Relaxed surfaces of PtTe (R-3m)

Miller indices refer to the conventional cell with roughly a = 4.0 Å, c = 20.4 Å. A slab's termination, or an adsorbate's site, needn't be the most stable one. Unless it was free, the lattice is the bulk crystal's, which may come from another functional.

A (0001) slab with H added as an adsorbate (1 H, 12 Pt and 12 Te atoms), relaxed in r2SCAN with the first 15 atoms held:
25
Lattice="0 6.8918 0 -5.9684 3.4459 0 0 0 25.103" pbc="T T F"
Te 0 0 5.905
Te -1.989 3.446 5.905
Te -3.979 6.892 5.905
Pt -3.979 2.297 7.135
Pt 0 2.297 7.135
Pt -1.989 5.743 7.135
Pt -1.989 1.149 8.62
Pt -3.979 4.595 8.62
Pt 0 4.595 8.62
Te 0 0 9.87
Te -1.989 3.446 9.87
Te -3.979 6.892 9.87
Te -3.979 2.297 12.733
Te 0 2.297 12.733
Te -1.989 5.743 12.733
Pt -2.029 8.055 13.946
Pt -3.965 4.581 14.01
Pt -5.957 8.042 14.011
H -1.294 1.012 15.438
Pt -1.956 3.433 15.495
Pt -3.948 6.874 15.482
Pt -5.929 3.427 15.582
Te -3.939 2.274 16.768
Te -1.991 5.659 16.797
Te -5.863 5.813 16.848

A (0001) slab with H added as an adsorbate (1 H, 12 Pt and 12 Te atoms), relaxed in r2SCAN with the first 15 atoms held:
25
Lattice="0 6.8918 0 -5.9684 3.4459 0 0 0 25.103" pbc="T T F"
Te 0 0 5.905
Te -1.989 3.446 5.905
Te -3.979 6.892 5.905
Pt -3.979 2.297 7.135
Pt 0 2.297 7.135
Pt -1.989 5.743 7.135
Pt -1.989 1.149 8.62
Pt -3.979 4.595 8.62
Pt 0 4.595 8.62
Te 0 0 9.87
Te -1.989 3.446 9.87
Te -3.979 6.892 9.87
Te -3.979 2.297 12.733
Te 0 2.297 12.733
Te -1.989 5.743 12.733
Pt -3.971 4.59 13.972
Pt 0 4.603 13.972
Pt -1.997 8.036 13.972
Pt -2.043 3.477 15.466
Pt -3.924 6.922 15.466
Pt -5.968 10.275 15.466
Te 0 2.297 16.506
Te -3.978 2.297 16.757
Te -1.989 5.743 16.757
H 0 2.297 18.208

A (0001) slab with CO added as an adsorbate (1 C, 1 O, 12 Pt and 12 Te atoms), relaxed in r2SCAN with the first 15 atoms held:
26
Lattice="0 6.8918 0 -5.9684 3.4459 0 0 0 25.103" pbc="T T F"
Te 0 0 5.905
Te -1.989 3.446 5.905
Te -3.979 6.892 5.905
Pt -3.979 2.297 7.135
Pt 0 2.297 7.135
Pt -1.989 5.743 7.135
Pt -1.989 1.149 8.62
Pt -3.979 4.595 8.62
Pt 0 4.595 8.62
Te 0 0 9.87
Te -1.989 3.446 9.87
Te -3.979 6.892 9.87
Te -3.979 2.297 12.733
Te 0 2.297 12.733
Te -1.989 5.743 12.733
Pt -1.989 1.148 13.979
Pt -3.979 4.594 13.979
Pt 0 4.595 13.978
Pt -1.99 3.447 15.466
Pt -3.978 6.893 15.466
Pt 0 6.89 15.468
Te -3.979 2.298 16.704
Te 0 2.297 16.7
Te -1.99 5.744 16.704
C 0 0.386 20.003
O 0 1.101 20.874

A (0001) slab (12 Pt and 12 Te atoms), relaxed in HSE06+D4 with the first 15 atoms held:
24
Lattice="0 6.8918 0 -5.9684 3.4459 0 0 0 25.103" pbc="T T F"
Te 0 0 5.905
Te -1.989 3.446 5.905
Te -3.979 6.892 5.905
Pt -3.979 2.297 7.135
Pt 0 2.297 7.135
Pt -1.989 5.743 7.135
Pt -1.989 1.149 8.62
Pt -3.979 4.595 8.62
Pt 0 4.595 8.62
Te 0 0 9.87
Te -1.989 3.446 9.87
Te -3.979 6.892 9.87
Te -3.979 2.297 12.733
Te 0 2.297 12.733
Te -1.989 5.743 12.733
Pt -1.989 1.149 13.933
Pt -3.979 4.595 13.933
Pt 0 4.595 13.933
Pt 0 0 15.36
Pt -1.989 3.446 15.36
Pt -3.979 6.892 15.36
Te -3.979 2.297 16.552
Te 0 2.297 16.552
Te -1.989 5.743 16.552

A (0001) slab with H added as an adsorbate (1 H, 12 Pt and 12 Te atoms), relaxed in HSE06+D4 with the first 15 atoms held:
25
Lattice="0 6.8918 0 -5.9684 3.4459 0 0 0 25.103" pbc="T T F"
Te 0 0 5.905
Te -1.989 3.446 5.905
Te -3.979 6.892 5.905
Pt -3.979 2.297 7.135
Pt 0 2.297 7.135
Pt -1.989 5.743 7.135
Pt -1.989 1.149 8.62
Pt -3.979 4.595 8.62
Pt 0 4.595 8.62
Te 0 0 9.87
Te -1.989 3.446 9.87
Te -3.979 6.892 9.87
Te -3.979 2.297 12.733
Te 0 2.297 12.733
Te -1.989 5.743 12.733
Pt -2.026 8.058 13.901
Pt -3.972 4.578 13.965
Pt -5.955 8.049 13.966
H -1.381 0.956 15.429
Pt -1.959 3.429 15.387
Pt -3.949 6.875 15.376
Pt -5.957 3.443 15.483
Te -3.957 9.174 16.616
Te -2.003 5.646 16.671
Te -5.87 5.819 16.704

A (0001) slab with CO added as an adsorbate (1 C, 1 O, 12 Pt and 12 Te atoms), relaxed in HSE06+D4 with the first 15 atoms held:
26
Lattice="0 6.8918 0 -5.9684 3.4459 0 0 0 25.103" pbc="T T F"
Te 0 0 5.905
Te -1.989 3.446 5.905
Te -3.979 6.892 5.905
Pt -3.979 2.297 7.135
Pt 0 2.297 7.135
Pt -1.989 5.743 7.135
Pt -1.989 1.149 8.62
Pt -3.979 4.595 8.62
Pt 0 4.595 8.62
Te 0 0 9.87
Te -1.989 3.446 9.87
Te -3.979 6.892 9.87
Te -3.979 2.297 12.733
Te 0 2.297 12.733
Te -1.989 5.743 12.733
Pt -1.99 1.149 13.932
Pt -3.979 4.595 13.932
Pt 0 4.593 13.932
Pt -1.992 3.448 15.363
Pt -3.977 6.894 15.363
Pt 0 6.89 15.358
Te 0 2.296 16.544
Te -3.981 2.299 16.553
Te -1.988 5.745 16.553
C 0 0.312 19.549
O 0 0.938 20.482
